Relaxed structures from a DFT study of an O dangling bond (backed by one Al) near the interface of amorphous Al2O3 on monolayer WSe2

They can include metastable forms and reference structures, such as a clean host or a free molecule. Learned potentials proposed many of the starting structures, and made any amorphous part.

A periodic cell (Al64H7O100Se32W16, charge +1, net moment 2 μB), relaxed in r2SCAN+rVV10:
219
Lattice="13.1978 0 0 0 11.4296 0 0 0 19.3007" pbc="T T T"
Se 3.779 0.73 1.537
Se 7.086 0.74 1.544
Se 2.123 3.578 1.549
Se 0.468 6.434 1.531
Se 3.774 6.421 1.513
Se 7.08 6.433 1.518
Se 10.375 6.444 1.538
Se 2.126 9.299 1.526
Se 5.427 9.307 1.509
Se 8.73 9.314 1.518
Se 12.032 9.314 1.525
Se 0.493 0.718 1.573
Se 10.387 0.745 1.56
Se 5.428 3.574 1.552
Se 8.717 3.586 1.571
Se 12.017 3.611 1.62
W 0.494 2.635 3.242
W 3.771 2.627 3.221
W 7.079 2.634 3.233
W 10.365 2.643 3.245
W 2.124 5.49 3.204
W 5.431 5.493 3.2
W 8.72 5.495 3.213
W 12.028 5.517 3.234
W 0.472 8.335 3.194
W 3.786 8.327 3.174
W 7.074 8.345 3.176
W 10.382 8.365 3.192
W 2.148 11.202 3.214
W 5.432 11.205 3.201
W 8.729 11.205 3.212
W 12.034 11.199 3.223
Se 2.145 9.271 4.845
Se 5.421 9.286 4.847
Se 0.498 0.72 4.88
Se 3.791 0.722 4.89
Se 7.077 0.719 4.887
Se 10.378 0.724 4.889
Se 2.137 3.598 4.902
Se 5.421 3.594 4.887
Se 8.716 3.602 4.912
Se 12.029 3.601 4.912
Se 0.485 6.446 4.888
Se 3.779 6.439 4.864
Se 7.07 6.458 4.87
Se 10.368 6.471 4.875
Se 8.717 9.286 4.852
Se 12.03 9.294 4.877
H 1.467 8.297 7.211
H 1.744 11.279 7.202
H 9.591 6.324 7.493
O 12.361 0.634 7.676
H 7.474 8.511 7.762
O 7.002 9.364 7.778
O 9.739 10.306 7.756
O 1.517 10.56 7.809
O 1.443 2.191 7.884
O 9.501 5.48 7.941
O 1.378 7.703 7.97
Al 10.655 0.436 8.082
O 6.915 6.172 8.136
O 4.271 7.54 8.095
O 9.129 1.178 8.218
O 6.64 0.458 8.281
O 11.722 3.305 8.33
O 7.115 3.429 8.315
O 12.073 6.069 8.312
O 12.185 9.024 8.322
O 4.323 1.963 8.385
Al 13.01 2.211 8.447
Al 8.06 10.905 8.374
O 4.436 4.765 8.508
Al 5.358 8.968 8.497
O 4.249 10.329 8.597
Al 13.035 10.619 8.611
Al 5.417 3.324 8.701
Al 12.916 7.446 8.721
Al 10.975 4.801 8.838
Al 7.985 5.003 8.819
Al 5.406 6.339 8.89
Al 5.086 0.439 8.976
Al 2.777 7.369 9.02
Al 10.611 9.472 9.038
Al 2.65 2.036 9.067
Al 8.308 2.385 9.117
Al 2.485 10.305 9.386
O 9.369 3.745 9.54
O 11.388 11.058 9.65
O 2.315 5.884 9.813
O 5.969 8.049 9.834
O 9.823 8.238 9.896
O 2.74 0.509 10.016
O 0.761 10.111 10.036
O 8.4 10.505 10.11
O 13.185 1.763 10.216
Al 3.619 4.651 10.162
O 2.928 8.691 10.214
O 2.49 3.227 10.396
O 5.314 3.403 10.519
O 0.125 7.452 10.48
O 7.762 1.761 10.638
O 4.932 5.94 10.638
O 5.137 0.634 10.72
O 7.634 5.047 10.663
O 10.695 5.546 10.66
Al 1.04 6.01 11.109
Al 8.574 8.988 11.136
Al 11.988 0.758 11.161
Al 9.282 4.477 11.241
O 0.094 4.49 11.274
Al 10.744 7.287 11.311
Al 0.015 9.245 11.406
Al 8.593 0.31 11.453
Al 6.167 1.824 11.546
Al 0.935 2.824 11.5
Al 5.798 7.702 11.516
Al 6.04 4.775 11.577
Al 3.559 0.612 11.664
O 10.274 0.964 11.667
O 11.496 8.888 11.753
O 9.116 7.476 11.986
Al 3.024 8.66 12.011
O 6.946 8.958 12.044
O 10.483 3.506 12.166
Al 11.765 4.756 12.203
O 12.684 10.873 12.245
O 3.647 10.362 12.398
O 1.919 1.022 12.544
O 2.089 6.247 12.452
O 9.116 10.119 12.503
O 7.102 0.464 12.565
O 12.61 1.889 12.646
O 6.631 3.308 12.629
O 6.488 6.381 12.638
O 4.43 7.814 12.647
O 1.346 8.886 12.562
O 11.688 6.502 12.701
O 4.362 1.903 12.786
O 1.846 3.485 13.047
O 4.564 4.791 13.028
O 8.792 5.125 13.143
Al 10.863 10.021 13.115
Al 10.635 1.963 13.241
Al 8.149 6.765 13.182
Al 0.367 0.533 13.478
Al 7.425 9.677 13.63
Al 2.691 5.147 13.696
O 8.777 2.237 13.799
Al 7.954 3.778 13.832
Al 5.056 6.496 13.814
Al 2.789 1.981 13.886
Al 5.238 3.229 13.914
O 12.264 4.334 13.861
O 10.868 0.118 14.068
Al 4.013 10.396 14.127
Al 7.56 1.024 14.152
Al 11.857 7.096 14.339
Al 1.237 9.005 14.304
Al 0.539 3.586 14.362
O 7.976 8.058 14.378
O 11.016 8.717 14.425
O 5.649 9.987 14.624
O 0.55 10.585 14.717
O 3.619 6.225 14.838
O 2.943 9.127 14.848
O 7.999 10.904 14.809
O 3.397 0.481 14.857
O 6.193 1.835 14.934
O 1.006 1.899 14.851
O 3.718 3.218 14.949
O 6.615 4.329 14.86
O 11.046 2.367 14.994
O 1.474 4.936 15.02
O 0.272 7.681 14.964
Al 11.295 4.106 15.383
O 5.906 6.988 15.445
O 11.193 6.002 15.585
Al 10.718 0.697 15.756
O 9.579 4.225 16.105
Al 7.635 7.67 16.112
Al 10.641 8.975 16.177
O 12.885 3.654 16.27
Al 4.463 6.47 16.346
O 9.041 1.247 16.445
Al 5.841 10.183 16.406
Al 0.274 10.617 16.549
Al 3.295 0.556 16.63
O 12.327 0.574 16.567
Al 6.693 4.73 16.561
O 9.485 7.747 16.633
O 10.007 10.518 16.569
Al 8.316 10.953 16.561
Al 6.159 1.802 16.709
Al 0.382 1.9 16.653
Al 3.696 3.512 16.706
Al 0.986 4.864 16.704
Al 3.109 8.997 16.666
Al 9.727 5.978 16.796
Al 0.278 7.844 16.792
O 7.252 9.253 16.84
O 7.821 6.018 16.878
O 12.238 9.109 16.925
O 4.916 4.828 16.992
O 1.428 9.223 17.015
O 4.146 10.427 16.968
O 6.671 0.189 17.097
O 1.596 0.543 17.079
Al 9.053 2.85 17.101
O 4.409 1.907 17.166
O 7.228 3.142 17.281
O 2.101 3.645 17.345
O 3.852 7.657 17.378
O 0.619 6.336 17.486
O 10.31 2.806 18.337
O 12.936 2.231 18.413
H 11.936 2.398 18.378
O 10.362 5.4 18.371
H 10.438 3.747 18.613
H 0.138 3.003 18.836

A periodic cell (Al64H7O100Se32W16, charge -1), relaxed in r2SCAN+rVV10:
219
Lattice="13.1978 0 0 0 11.4296 0 0 0 19.3007" pbc="T T T"
Se 3.857 0.88 1.541
Se 7.175 0.891 1.544
Se 2.201 3.728 1.548
Se 5.516 3.727 1.548
Se 3.859 6.571 1.516
Se 7.175 6.582 1.531
Se 2.203 9.449 1.529
Se 5.514 9.456 1.513
Se 8.826 9.459 1.539
Se 0.574 0.869 1.568
Se 10.476 0.892 1.575
Se 8.813 3.749 1.576
Se 12.094 3.764 1.6
Se 0.543 6.585 1.554
Se 10.465 6.613 1.576
Se 12.108 9.461 1.552
W 0.566 2.784 3.233
W 3.858 2.783 3.216
W 7.164 2.787 3.228
W 10.457 2.795 3.248
W 2.215 5.636 3.205
W 5.513 5.641 3.201
W 8.812 5.653 3.233
W 0.561 8.495 3.208
W 3.868 8.481 3.172
W 7.158 8.497 3.184
W 10.464 8.511 3.231
W 2.224 11.348 3.216
W 5.516 11.357 3.198
W 8.811 11.358 3.219
W 12.127 11.356 3.235
W 12.103 5.656 3.252
Se 5.499 9.44 4.843
Se 0.587 0.877 4.885
Se 3.874 0.875 4.88
Se 7.155 0.875 4.883
Se 10.461 0.874 4.897
Se 2.219 3.742 4.893
Se 5.506 3.743 4.884
Se 8.799 3.746 4.909
Se 12.115 3.741 4.917
Se 0.576 6.593 4.883
Se 3.865 6.59 4.859
Se 7.148 6.61 4.873
Se 10.453 6.617 4.909
Se 2.237 9.42 4.852
Se 8.787 9.443 4.863
Se 12.123 9.453 4.893
H 1.487 7.906 7.084
H 1.759 11.17 7.148
H 9.591 6.207 7.432
O 12.382 0.587 7.69
H 7.486 8.492 7.718
O 7.006 9.338 7.774
O 9.749 10.271 7.761
O 1.524 10.527 7.83
O 1.443 2.208 7.921
O 9.499 5.405 7.953
O 1.381 7.628 8.004
Al 10.665 0.404 8.064
O 6.918 6.112 8.147
O 4.268 7.498 8.114
O 9.134 1.132 8.238
O 6.646 0.43 8.307
O 7.108 3.378 8.339
O 12.184 8.963 8.343
O 4.323 1.926 8.41
O 11.694 3.224 8.372
O 12.072 5.995 8.358
Al 8.068 10.873 8.367
Al 13.013 2.164 8.47
O 4.433 4.732 8.534
Al 5.364 8.929 8.489
O 4.262 10.292 8.619
Al 13.042 10.561 8.606
Al 5.41 3.291 8.714
Al 12.915 7.381 8.73
Al 7.984 4.948 8.838
Al 10.957 4.731 8.864
Al 5.412 6.297 8.898
Al 5.093 0.406 9.002
Al 10.61 9.431 9.044
Al 2.65 2.005 9.09
Al 8.294 2.326 9.136
Al 2.783 7.314 9.05
Al 2.49 10.267 9.386
O 9.349 3.687 9.572
O 11.394 11.011 9.65
O 5.983 8.009 9.822
O 2.351 5.832 9.866
O 9.803 8.191 9.881
O 2.742 0.468 10.028
O 0.762 10.069 10.044
O 8.387 10.462 10.103
O 13.194 1.708 10.238
Al 3.656 4.596 10.213
O 2.928 8.655 10.226
O 2.505 3.175 10.441
O 5.292 3.385 10.536
O 0.154 7.402 10.482
O 5.137 0.611 10.745
O 7.752 1.708 10.659
O 7.628 5.01 10.68
O 10.67 5.485 10.671
O 4.963 5.916 10.66
Al 1.047 5.95 11.127
Al 8.546 8.941 11.117
Al 11.988 0.7 11.162
O 0.096 4.43 11.269
Al 9.248 4.413 11.287
Al 10.717 7.232 11.295
Al 0.011 9.19 11.4
Al 8.583 0.256 11.458
Al 0.945 2.762 11.53
Al 5.774 7.625 11.496
Al 6.175 1.788 11.596
Al 6.065 4.713 11.626
Al 3.551 0.591 11.678
O 10.269 0.906 11.653
O 11.487 8.83 11.724
O 9.097 7.436 11.974
Al 3.015 8.642 12.019
O 6.914 8.909 12.02
O 10.48 3.455 12.18
Al 11.764 4.702 12.188
O 12.664 10.811 12.261
O 3.62 10.337 12.413
O 1.893 1.001 12.547
O 2.057 6.189 12.493
O 9.104 10.067 12.479
O 7.097 0.394 12.589
O 4.411 7.776 12.639
O 1.334 8.835 12.567
O 12.574 1.819 12.657
O 6.631 3.257 12.659
O 6.471 6.339 12.655
O 11.684 6.453 12.677
O 4.342 1.856 12.81
O 4.549 4.757 13.039
O 1.828 3.441 13.084
O 8.788 5.101 13.143
Al 10.852 9.976 13.085
Al 10.624 1.897 13.229
Al 8.128 6.731 13.17
Al 0.349 0.497 13.509
Al 7.369 9.651 13.598
Al 2.671 5.09 13.728
O 8.784 2.186 13.753
O 12.27 4.273 13.839
Al 5.028 6.46 13.813
Al 2.778 1.953 13.908
Al 5.278 3.2 13.931
O 10.826 0.06 14.06
Al 8.161 3.799 14.119
Al 3.967 10.365 14.145
Al 7.576 0.992 14.172
Al 11.812 7.044 14.313
O 7.923 8.03 14.349
Al 1.199 8.941 14.309
Al 0.526 3.533 14.424
O 10.986 8.672 14.399
O 5.598 9.945 14.63
O 0.519 10.524 14.715
O 3.595 6.193 14.843
O 7.958 10.832 14.795
O 3.362 0.447 14.873
O 0.976 1.84 14.879
O 6.608 4.288 14.885
O 2.904 9.083 14.853
O 6.19 1.784 14.951
O 11.023 2.306 15.001
O 3.726 3.191 14.958
O 0.217 7.621 14.961
O 1.463 4.894 15.054
Al 11.265 4.047 15.327
O 5.865 6.973 15.439
O 11.073 5.906 15.483
Al 10.67 0.634 15.745
O 9.321 4.104 15.777
Al 7.579 7.637 16.078
O 12.848 3.628 16.238
Al 10.593 8.946 16.15
O 8.932 1.189 16.319
Al 4.434 6.438 16.351
Al 5.784 10.131 16.413
O 9.431 7.712 16.549
Al 0.24 10.572 16.548
Al 8.254 10.885 16.543
Al 3.237 0.519 16.647
O 12.267 0.493 16.551
Al 6.652 4.68 16.588
O 9.951 10.479 16.578
Al 6.115 1.742 16.719
Al 3.677 3.486 16.715
Al 0.95 4.814 16.739
Al 9.651 5.945 16.701
Al 3.06 8.956 16.675
Al 0.272 1.845 16.775
O 7.776 5.982 16.847
Al 0.218 7.795 16.796
O 7.202 9.204 16.833
O 12.183 9.059 16.905
Al 8.979 2.786 16.996
O 4.894 4.805 17.005
O 1.376 9.158 17.008
O 4.094 10.386 16.972
O 6.622 0.128 17.106
O 1.544 0.458 17.08
O 4.368 1.864 17.169
O 7.182 3.087 17.293
O 2.115 3.669 17.378
O 3.824 7.627 17.378
O 0.545 6.292 17.486
O 10.174 2.8 18.22
O 10.34 5.461 18.189
H 11.102 2.482 18.276
O 12.917 2.193 18.423
H 10.426 4.517 18.401
H 0.16 2.941 18.833

A periodic cell (Al64H7O100Se32W16, net moment 1 μB), relaxed in r2SCAN+rVV10:
219
Lattice="13.1978 0 0 0 11.4296 0 0 0 19.3007" pbc="T T T"
Se 0.653 0.523 1.546
Se 3.953 0.522 1.53
Se 7.261 0.528 1.546
Se 5.602 3.366 1.549
Se 0.641 6.218 1.547
Se 3.95 6.215 1.513
Se 7.262 6.22 1.523
Se 2.294 9.09 1.527
Se 5.599 9.092 1.511
Se 8.908 9.092 1.523
Se 12.205 9.099 1.535
Se 10.554 0.536 1.562
Se 2.298 3.373 1.552
Se 8.895 3.371 1.566
Se 12.19 3.408 1.615
Se 10.556 6.23 1.55
W 0.659 2.422 3.233
W 3.947 2.417 3.217
W 7.251 2.427 3.233
W 10.547 2.44 3.246
W 2.309 5.286 3.211
W 5.604 5.283 3.201
W 8.899 5.275 3.217
W 0.648 8.123 3.203
W 3.955 8.117 3.176
W 7.247 8.136 3.182
W 10.559 8.147 3.205
W 2.313 11.003 3.203
W 5.603 10.993 3.199
W 8.899 10.982 3.213
W 12.206 10.997 3.219
W 12.198 5.303 3.254
Se 2.317 9.078 4.846
Se 5.588 9.076 4.846
Se 0.665 0.517 4.874
Se 3.96 0.513 4.884
Se 7.249 0.506 4.883
Se 10.543 0.515 4.881
Se 2.31 3.385 4.895
Se 5.592 3.384 4.887
Se 8.89 3.387 4.915
Se 12.209 3.384 4.92
Se 0.667 6.235 4.899
Se 3.96 6.234 4.873
Se 7.247 6.242 4.869
Se 10.538 6.254 4.891
Se 8.888 9.072 4.864
Se 12.207 9.09 4.879
H 1.712 11.248 7.157
H 1.401 8.358 7.25
H 9.549 6.368 7.511
O 12.331 0.686 7.676
H 7.434 8.573 7.769
O 6.965 9.428 7.777
O 9.696 10.374 7.757
O 1.476 10.568 7.802
O 1.394 2.276 7.889
O 9.45 5.524 7.955
O 1.32 7.726 7.979
Al 10.62 0.503 8.095
O 6.871 6.235 8.132
O 4.226 7.602 8.094
O 9.093 1.246 8.229
O 6.594 0.519 8.267
O 11.653 3.341 8.347
O 7.072 3.49 8.331
O 12.017 6.104 8.335
O 12.137 9.067 8.321
O 4.277 2.033 8.38
Al 8.019 10.974 8.377
Al 12.965 2.27 8.458
O 4.392 4.837 8.514
Al 5.315 9.032 8.493
O 4.209 10.394 8.592
Al 12.992 10.663 8.612
Al 5.37 3.395 8.71
Al 12.859 7.485 8.741
Al 7.932 5.068 8.841
Al 10.912 4.841 8.877
Al 5.366 6.404 8.9
Al 5.044 0.509 8.972
Al 2.733 7.415 9.023
Al 10.565 9.531 9.035
Al 2.603 2.108 9.07
Al 8.268 2.449 9.14
Al 2.444 10.361 9.384
O 9.318 3.807 9.581
O 11.354 11.107 9.647
O 2.28 5.939 9.832
O 5.93 8.117 9.828
O 9.791 8.305 9.91
O 2.689 0.569 10.002
O 0.718 10.154 10.033
O 8.359 10.57 10.111
O 13.146 1.817 10.219
Al 3.6 4.707 10.194
O 2.883 8.75 10.206
O 2.45 3.284 10.411
O 5.246 3.486 10.521
O 0.059 7.5 10.499
O 7.702 1.809 10.643
O 4.901 6.015 10.648
O 5.088 0.713 10.71
O 7.574 5.127 10.661
O 10.639 5.606 10.684
Al 0.996 6.058 11.118
Al 8.518 9.058 11.143
Al 11.959 0.811 11.171
O 0.044 4.541 11.269
Al 9.199 4.543 11.304
Al 10.693 7.349 11.336
Al 13.162 9.315 11.424
Al 8.542 0.378 11.46
Al 0.893 2.872 11.523
Al 5.744 7.761 11.51
Al 6.106 1.904 11.571
Al 6.015 4.826 11.621
Al 3.512 0.69 11.655
O 10.238 1.01 11.652
O 11.449 8.95 11.805
O 9.061 7.557 11.99
Al 2.972 8.74 12.001
O 6.888 9.029 12.039
O 10.438 3.565 12.191
Al 11.716 4.814 12.199
O 12.679 10.943 12.233
O 3.587 10.435 12.385
O 1.875 1.106 12.533
O 2.026 6.289 12.47
O 9.053 10.188 12.517
O 7.034 0.482 12.563
O 12.565 1.942 12.648
O 6.593 3.355 12.636
O 6.428 6.464 12.647
O 4.368 7.892 12.631
O 1.299 8.928 12.565
O 11.606 6.553 12.734
O 4.322 1.964 12.775
O 4.516 4.869 13.024
O 1.795 3.547 13.068
O 8.722 5.21 13.093
Al 10.581 1.994 13.231
Al 8.082 6.85 13.18
Al 10.777 10.051 13.165
Al 0.333 0.594 13.489
Al 7.359 9.797 13.619
O 8.748 2.257 13.733
Al 2.635 5.193 13.713
O 12.245 4.401 13.849
Al 4.983 6.582 13.805
Al 2.768 2.058 13.88
Al 5.255 3.327 13.919
O 10.818 0.156 14.086
Al 7.49 1.123 14.119
Al 8.157 3.896 14.112
Al 3.963 10.46 14.113
Al 1.177 9.034 14.309
Al 0.495 3.63 14.406
Al 11.758 7.124 14.38
O 7.927 8.159 14.371
O 10.913 8.743 14.472
O 5.608 10.08 14.6
O 0.49 10.618 14.705
O 3.37 0.551 14.836
O 3.549 6.295 14.83
O 2.891 9.192 14.844
O 7.939 11.023 14.833
O 0.971 1.942 14.867
O 6.149 1.91 14.949
O 3.691 3.3 14.937
O 6.57 4.404 14.852
O 11.038 2.401 14.975
O 1.423 4.993 15.048
O 0.182 7.722 14.974
Al 11.231 4.139 15.307
O 5.795 7.148 15.41
O 9.283 4.183 15.584
O 11.068 5.982 15.611
Al 10.666 0.781 15.779
Al 7.541 7.775 16.086
Al 10.544 9.03 16.229
O 12.826 3.699 16.258
Al 4.393 6.56 16.334
Al 5.814 10.278 16.383
O 9.027 1.425 16.532
Al 0.229 10.665 16.537
Al 3.266 0.619 16.606
O 12.276 0.607 16.574
Al 6.605 4.78 16.558
O 9.931 10.599 16.585
Al 8.277 11.14 16.579
Al 0.33 1.921 16.712
Al 6.126 1.897 16.721
Al 3.651 3.601 16.693
Al 0.911 4.918 16.73
Al 9.531 5.939 16.718
O 9.43 7.752 16.681
Al 3.055 9.068 16.663
O 7.682 6.115 16.77
Al 0.196 7.898 16.802
O 7.193 9.335 16.848
O 12.161 9.163 16.942
O 4.115 10.487 16.948
O 1.576 0.528 17.026
O 4.856 4.925 16.983
O 1.363 9.253 17.002
O 6.619 0.282 17.121
Al 9.073 3.143 17.149
O 4.358 1.986 17.156
O 7.165 3.239 17.303
O 2.103 3.806 17.388
O 3.751 7.71 17.39
O 0.453 6.378 17.503
O 9.636 4.723 17.97
H 11.593 2.333 18.31
O 10.616 2.624 18.281
O 13.154 2.205 18.438
H 10.628 3.615 18.472
H 0.462 2.948 18.78

A periodic cell (Al64H7O100Se32W16, net moment 1 μB), relaxed in HSE06+D3(BJ):
219
Lattice="13.1978 0 0 0 11.4296 0 0 0 19.3007" pbc="T T T"
Se 0.475 0.66 1.623
Se 3.764 0.672 1.597
Se 7.07 0.68 1.607
Se 10.367 0.686 1.624
Se 2.107 3.521 1.603
Se 5.416 3.517 1.606
Se 8.702 3.528 1.633
Se 0.45 6.378 1.592
Se 3.761 6.367 1.572
Se 7.064 6.375 1.583
Se 10.357 6.393 1.603
Se 2.11 9.24 1.583
Se 5.412 9.248 1.575
Se 8.713 9.258 1.584
Se 12.011 9.257 1.59
Se 11.998 3.552 1.668
W 2.112 5.432 3.242
W 5.41 5.432 3.243
W 0.459 8.284 3.236
W 3.767 8.272 3.22
W 7.059 8.288 3.227
W 10.36 8.304 3.241
W 5.415 11.147 3.247
W 0.472 2.577 3.275
W 3.759 2.574 3.258
W 7.061 2.575 3.275
W 10.353 2.585 3.288
W 8.705 5.441 3.26
W 12.009 5.455 3.274
W 2.127 11.139 3.252
W 8.711 11.148 3.262
W 12.021 11.147 3.266
Se 0.486 0.665 4.9
Se 3.771 0.668 4.909
Se 7.058 0.662 4.914
Se 10.366 0.668 4.919
Se 2.12 3.541 4.918
Se 5.404 3.536 4.913
Se 8.7 3.543 4.934
Se 12.016 3.543 4.931
Se 0.472 6.388 4.905
Se 3.761 6.381 4.889
Se 7.05 6.397 4.895
Se 10.352 6.413 4.903
Se 2.126 9.213 4.875
Se 5.402 9.228 4.878
Se 8.7 9.228 4.886
Se 12.015 9.237 4.899
H 1.484 8.16 7.134
H 1.75 11.228 7.148
H 9.579 6.281 7.435
O 12.366 0.663 7.695
H 7.474 8.57 7.732
O 6.994 9.408 7.802
O 9.738 10.318 7.772
O 1.518 10.585 7.824
O 1.437 2.244 7.914
O 9.496 5.485 7.958
O 1.378 7.706 7.98
Al 10.657 0.444 8.052
O 4.266 7.552 8.101
O 9.142 1.19 8.232
O 6.913 6.177 8.164
O 6.656 0.5 8.328
O 7.116 3.44 8.325
O 12.059 6.107 8.342
O 12.19 9.051 8.342
O 4.325 1.981 8.393
O 11.733 3.34 8.365
Al 8.068 10.935 8.389
Al 13.008 2.24 8.46
O 4.435 4.775 8.514
Al 5.35 8.982 8.491
O 4.259 10.351 8.603
Al 13.041 10.645 8.615
Al 5.419 3.34 8.698
Al 12.92 7.473 8.724
Al 10.974 4.827 8.843
Al 7.983 5.008 8.829
Al 5.401 6.352 8.894
Al 5.089 0.461 8.984
Al 2.776 7.388 9.026
Al 2.653 2.06 9.07
Al 8.306 2.393 9.117
Al 10.619 9.502 9.052
Al 2.489 10.333 9.376
O 9.361 3.757 9.55
O 11.394 11.082 9.652
O 2.329 5.905 9.825
O 5.947 8.064 9.831
O 9.842 8.268 9.914
O 2.753 0.532 10.014
O 0.768 10.144 10.039
O 8.42 10.523 10.118
O 13.189 1.784 10.228
Al 3.624 4.668 10.16
O 2.929 8.722 10.206
O 2.501 3.247 10.403
O 5.325 3.411 10.515
O 0.149 7.475 10.479
O 7.781 1.775 10.645
O 4.936 5.943 10.636
O 5.141 0.656 10.726
O 7.637 5.057 10.671
O 10.692 5.561 10.669
Al 1.049 6.025 11.111
Al 8.599 9.009 11.14
Al 11.995 0.774 11.158
Al 9.282 4.491 11.242
O 0.098 4.508 11.272
Al 10.751 7.304 11.313
Al 0.029 9.262 11.395
Al 8.609 0.327 11.451
Al 6.184 1.839 11.531
Al 0.939 2.845 11.494
Al 5.805 7.721 11.507
Al 6.042 4.783 11.566
Al 3.565 0.642 11.659
O 10.285 0.981 11.667
O 11.517 8.899 11.757
O 9.127 7.492 11.987
Al 3.04 8.708 11.996
O 6.964 8.97 12.027
O 10.483 3.526 12.169
Al 11.768 4.771 12.194
O 12.685 10.889 12.242
O 3.657 10.394 12.391
O 1.923 1.04 12.535
O 2.086 6.239 12.456
O 1.363 8.906 12.548
O 9.133 10.135 12.501
O 7.114 0.471 12.553
O 12.612 1.901 12.643
O 6.632 3.314 12.617
O 6.484 6.401 12.62
O 4.431 7.836 12.622
O 11.698 6.514 12.691
O 4.357 1.922 12.781
O 1.846 3.494 13.039
O 4.573 4.801 13.01
O 8.778 5.142 13.13
Al 10.883 10.044 13.103
Al 10.643 1.979 13.229
Al 8.14 6.782 13.16
Al 0.374 0.555 13.466
Al 7.435 9.699 13.608
Al 2.693 5.147 13.689
O 8.779 2.253 13.781
Al 7.953 3.789 13.815
O 12.271 4.342 13.846
Al 5.05 6.504 13.785
Al 2.789 2 13.872
Al 5.24 3.24 13.893
O 10.876 0.135 14.056
Al 7.566 1.043 14.134
Al 4.017 10.426 14.115
Al 11.861 7.12 14.319
O 7.969 8.077 14.35
Al 1.245 9.027 14.287
Al 0.542 3.594 14.354
O 11.026 8.738 14.409
O 5.653 10.016 14.596
O 0.559 10.605 14.693
O 3.4 0.505 14.84
O 1.011 1.912 14.836
O 6.614 4.337 14.834
O 3.624 6.233 14.812
O 2.951 9.152 14.82
O 8 10.923 14.788
O 6.199 1.85 14.911
O 3.722 3.238 14.927
O 0.273 7.707 14.936
O 11.047 2.381 14.977
O 1.479 4.939 15.008
Al 11.299 4.118 15.359
O 5.91 6.993 15.409
O 11.19 6.014 15.544
Al 10.724 0.713 15.737
O 9.581 4.238 16.065
Al 7.638 7.691 16.079
O 12.89 3.662 16.247
Al 10.647 8.995 16.157
Al 4.472 6.484 16.314
O 9.048 1.262 16.419
Al 5.852 10.21 16.371
O 12.337 0.589 16.536
Al 6.697 4.747 16.527
O 10.01 10.535 16.545
Al 0.283 10.636 16.52
Al 8.323 10.975 16.535
Al 3.3 0.578 16.609
Al 0.387 1.915 16.642
O 9.488 7.763 16.587
Al 3.119 9.02 16.635
Al 6.167 1.822 16.683
Al 3.703 3.528 16.682
Al 0.99 4.87 16.69
Al 9.726 5.993 16.742
O 7.827 6.036 16.831
Al 0.285 7.863 16.763
O 7.254 9.273 16.804
O 12.248 9.129 16.896
O 4.156 10.449 16.929
O 4.922 4.845 16.959
O 1.435 9.24 16.971
O 6.68 0.21 17.066
O 1.602 0.558 17.052
O 4.418 1.925 17.134
Al 9.06 2.868 17.073
O 7.235 3.161 17.241
O 2.112 3.657 17.316
O 3.863 7.679 17.327
O 0.624 6.354 17.439
O 10.297 2.818 18.313
O 10.398 5.437 18.302
O 12.938 2.221 18.399
H 11.95 2.397 18.39
H 10.416 3.741 18.619
H 0.159 2.914 18.921
